Relaxed structures: Cmcm ScSi(010) on P21/c HfO2(11-1)

6 cells of ScSi(010) on 2 of HfO2(11-1), with [001] along [011]; the film is strained by +4.4% and −4.6% in the plane and +0.4% along its normal. The learned potential PET-MAD placed the film on the substrate, for up to three pairs of terminations. DFT then relaxed up to 6 Å on each side of the interface, with the rest of the substrate held and the rest of the film rigid, and the same atoms of each slab alone.

The interface (48 Hf, 96 O, 36 Sc and 36 Si atoms), relaxed in r2SCAN+rVV10:
216
Lattice="-3.4846 6.506 0 -9.9177 -6.506 0 0 0 46.08" pbc="T T F"
O -9.047 2.137 6.872
O -2.346 2.137 6.872
O -8.524 -5.202 7.318
O -5.308 1.304 7.318
O -10.533 -2.021 7.417
O -3.832 -2.021 7.417
Hf -10.522 -4.252 7.768
O -7.454 0.157 7.822
O -0.753 0.157 7.822
Hf -7.305 2.254 7.768
O -6.84 -2.218 7.98
Hf -12.161 -0.634 8.041
Hf -5.46 -0.634 8.041
O -3.623 4.288 7.98
Hf -6.93 -4.262 8.303
Hf -8.761 -1.346 8.328
Hf -2.06 -1.346 8.328
Hf -3.713 2.244 8.303
O -10.202 0.106 8.826
O -3.501 0.106 8.826
O -8.91 -3.315 9.03
O -5.694 3.191 9.03
O -8.49 2.403 9.362
O -1.789 2.403 9.362
O -12.399 -0.372 10.003
O -5.698 -0.372 10.003
O -8.462 -1.069 10.385
O -1.761 -1.069 10.385
O -7.18 -4.486 10.603
O -3.963 2.02 10.603
Hf -10.45 -0.146 10.927
Hf -3.749 -0.146 10.927
O -10.626 -2.185 11.082
O -3.925 -2.186 11.082
Hf -8.689 -3.114 11.166
Hf -5.472 3.392 11.166
Hf -8.716 2.76 11.355
Hf -2.015 2.76 11.355
O -9.992 -4.661 11.469
O -6.775 1.845 11.469
Hf -6.975 -0.167 11.633
Hf -0.274 -0.167 11.633
O -6.729 -2.339 11.931
O -3.512 4.167 11.931
O -8.951 0.744 12.14
O -2.25 0.744 12.14
O -11.74 -0.048 12.51
O -5.039 -0.048 12.51
O -8.899 -2.692 13.18
O -5.683 3.814 13.18
O -8.472 3.023 13.55
O -1.771 3.023 13.55
O -7.208 -0.39 13.759
O -3.992 6.116 13.759
Hf -6.962 -2.574 14.068
Hf -3.745 3.932 14.068
O -7.157 -4.598 14.209
O -3.94 1.908 14.209
Hf -8.704 1.02 14.328
Hf -2.003 1.02 14.328
Hf -11.935 0.35 14.5
Hf -5.234 0.35 14.5
O -9.998 -0.539 14.62
O -3.297 -0.539 14.62
Hf -10.193 -2.563 14.76
Hf -6.977 3.943 14.76
O -9.946 -4.747 15.069
O -6.73 1.759 15.069
O -12.167 -1.653 15.278
O -5.466 -1.653 15.278
O -8.256 -2.444 15.649
O -5.039 4.062 15.649
O -8.899 1.417 16.318
O -2.198 1.417 16.318
O -11.689 0.626 16.688
O -4.987 0.626 16.688
O -10.425 -2.787 16.897
O -7.208 3.72 16.897
Hf -10.178 -4.971 17.207
Hf -6.962 1.535 17.207
O -7.157 -0.489 17.347
O -3.94 6.017 17.347
Hf -11.921 -1.377 17.467
Hf -5.219 -1.377 17.467
Hf -8.451 -2.047 17.638
Hf -5.234 4.459 17.638
O -6.513 -2.936 17.758
O -3.297 3.57 17.758
Hf -10.193 1.546 17.898
Hf -3.492 1.546 17.898
O -9.946 -0.638 18.208
O -3.245 -0.638 18.208
O -8.683 -4.05 18.416
O -5.466 2.456 18.416
O -8.256 1.665 18.787
O -1.555 1.665 18.787
O -12.116 -0.98 19.456
O -5.415 -0.98 19.456
O -8.188 -1.751 19.824
O -5.011 4.754 19.832
O -10.42 1.308 20.046
O -3.737 1.316 20.041
Hf -10.17 -0.873 20.345
O -10.382 -2.897 20.382
Hf -3.497 -0.862 20.366
O -7.177 3.613 20.456
Hf -8.432 -3.767 20.583
Hf -5.249 2.74 20.632
Hf -1.764 2.084 20.746
Hf -8.448 2.063 20.803
O -9.718 -5.321 20.936
O -6.508 1.16 20.932
Hf -3.49 5.658 21.002
Hf -6.687 -0.871 21.069
O -6.453 -3.041 21.337
O -3.275 3.48 21.292
O -8.668 0.03 21.598
O -1.993 0.068 21.566
O -11.453 -0.823 21.923
O -4.731 -0.754 22.025
O -8.674 -3.125 22.498
O -5.482 3.214 22.613
O -1.526 2.353 22.868
O -8.192 2.35 23.003
O -3.759 5.451 23.119
O -6.94 -1.055 23.203
O -10.39 1.195 23.442
Hf -3.452 3.288 23.427
Hf -6.717 -3.262 23.498
O -3.666 1.23 23.643
Hf -8.463 0.338 23.693
Hf -1.676 0.395 23.65
Hf -11.759 -0.285 23.886
Hf -4.999 -0.274 24.038
Hf -9.952 -3.21 24.063
O -9.714 -5.347 24.358
O -9.736 -1.114 24.375
Hf -6.657 3.279 24.355
O -11.845 -2.284 24.514
O -2.911 -1.045 24.473
O -6.625 1.043 24.609
O -5.174 -2.303 24.655
O -8.067 -3.403 24.956
O -4.688 3.36 24.984
Sc -8.764 -4.713 26.498
Sc -10.53 -1.363 26.571
Sc -5.504 -2.47 26.736
Sc -2.306 -0.573 26.669
Sc -7.153 0.79 26.723
Sc -4.027 2.855 26.79
Si -9.71 1.281 27.136
Si -1.416 2.298 27.053
Si -3.166 5.636 27.234
Si -8.011 -1.825 27.34
Si -4.717 0.157 27.298
Si -6.553 3.387 27.337
Si -0.568 0.757 28.746
Si -7.17 -3.598 28.78
Si -2.25 3.976 28.762
Si -3.876 -1.452 28.904
Si -8.909 -0.273 28.871
Si -5.617 1.785 28.896
Sc -9.665 -3.032 29.412
Sc -11.46 0.205 29.433
Sc -4.801 4.52 29.445
Sc -6.393 -0.88 29.498
Sc -3.076 1.261 29.457
Sc -8.135 2.378 29.478
Sc -7.171 -3.589 31.601
Sc -3.866 -1.42 31.601
Sc -8.914 -0.336 31.601
Sc -0.56 0.749 31.601
Sc -5.608 1.833 31.601
Sc -2.302 4.002 31.601
Si -9.696 -3.045 32.209
Si -6.39 -0.876 32.209
Si -11.438 0.208 32.209
Si -3.084 1.292 32.209
Si -8.132 2.377 32.209
Si -4.826 4.545 32.209
Si -8.825 -4.671 33.785
Si -5.519 -2.502 33.785
Si -10.568 -1.418 33.785
Si -2.214 -0.334 33.785
Si -7.262 0.751 33.785
Si -3.956 2.919 33.785
Sc -8.044 -1.961 34.391
Sc -4.738 0.207 34.391
Sc -9.786 1.292 34.391
Sc -1.432 2.376 34.391
Sc -6.481 3.46 34.391
Sc -3.175 5.629 34.391
Sc -8.826 -4.672 36.524
Sc -5.52 -2.503 36.524
Sc -10.568 -1.419 36.524
Sc -2.214 -0.334 36.524
Sc -7.262 0.75 36.524
Sc -3.956 2.918 36.524
Si -8.044 -1.958 37.151
Si -4.739 0.211 37.151
Si -9.787 1.295 37.151
Si -1.433 2.379 37.151
Si -6.481 3.464 37.151
Si -3.175 5.632 37.151
Si -7.169 -3.583 38.717
Si -3.863 -1.415 38.717
Si -8.911 -0.33 38.717
Si -0.557 0.754 38.717
Si -5.606 1.838 38.717
Si -2.3 4.007 38.717
Sc -9.694 -3.042 39.209
Sc -6.388 -0.873 39.209
Sc -11.436 0.211 39.209
Sc -3.082 1.295 39.209
Sc -8.13 2.38 39.209
Sc -4.824 4.548 39.209

The strained slab of Cmcm ScSi(010) alone (36 Sc and 36 Si atoms), relaxed in r2SCAN+rVV10:
72
Lattice="-3.4846 6.506 0 -9.9177 -6.506 0 0 0 25.6" pbc="T T F"
Sc -8.77 -4.713 6.577
Sc -5.464 -2.544 6.577
Sc -10.512 -1.46 6.577
Sc -2.158 -0.375 6.577
Sc -7.206 0.709 6.577
Sc -3.9 2.878 6.577
Si -7.988 -2.002 7.003
Si -4.682 0.167 7.003
Si -9.73 1.251 7.003
Si -1.376 2.336 7.003
Si -6.424 3.42 7.003
Si -3.118 5.589 7.004
Si -7.117 -3.628 8.647
Si -3.811 -1.46 8.647
Si -8.859 -0.375 8.647
Si -0.505 0.709 8.647
Si -5.553 1.793 8.647
Si -2.247 3.962 8.647
Sc -9.641 -3.086 9.242
Sc -6.335 -0.917 9.242
Sc -11.383 0.168 9.242
Sc -3.029 1.252 9.242
Sc -8.077 2.336 9.242
Sc -4.771 4.504 9.242
Sc -7.117 -3.629 11.407
Sc -3.811 -1.46 11.407
Sc -8.859 -0.376 11.407
Sc -0.505 0.708 11.407
Sc -5.553 1.793 11.407
Sc -2.247 3.961 11.407
Si -9.641 -3.085 12.014
Si -6.335 -0.917 12.014
Si -11.383 0.168 12.014
Si -3.029 1.252 12.014
Si -8.078 2.336 12.014
Si -4.772 4.505 12.014
Si -8.771 -4.711 13.59
Si -5.465 -2.543 13.59
Si -10.513 -1.458 13.59
Si -2.159 -0.374 13.59
Si -7.207 0.71 13.59
Si -3.901 2.879 13.59
Sc -7.989 -2.002 14.197
Sc -4.684 0.167 14.197
Sc -9.732 1.251 14.197
Sc -1.378 2.336 14.197
Sc -6.426 3.42 14.197
Sc -3.12 5.588 14.197
Sc -8.771 -4.712 16.329
Sc -5.465 -2.544 16.329
Sc -10.513 -1.459 16.329
Sc -2.159 -0.375 16.329
Sc -7.207 0.709 16.329
Sc -3.902 2.878 16.329
Si -7.99 -1.998 16.956
Si -4.684 0.17 16.956
Si -9.732 1.255 16.956
Si -1.378 2.339 16.956
Si -6.426 3.423 16.956
Si -3.12 5.592 16.956
Si -7.114 -3.624 18.523
Si -3.809 -1.455 18.523
Si -8.857 -0.371 18.523
Si -0.503 0.713 18.523
Si -5.551 1.798 18.523
Si -2.245 3.966 18.523
Sc -9.639 -3.082 19.014
Sc -6.333 -0.914 19.014
Sc -11.382 0.171 19.014
Sc -3.027 1.255 19.014
Sc -8.076 2.339 19.014
Sc -4.77 4.508 19.014
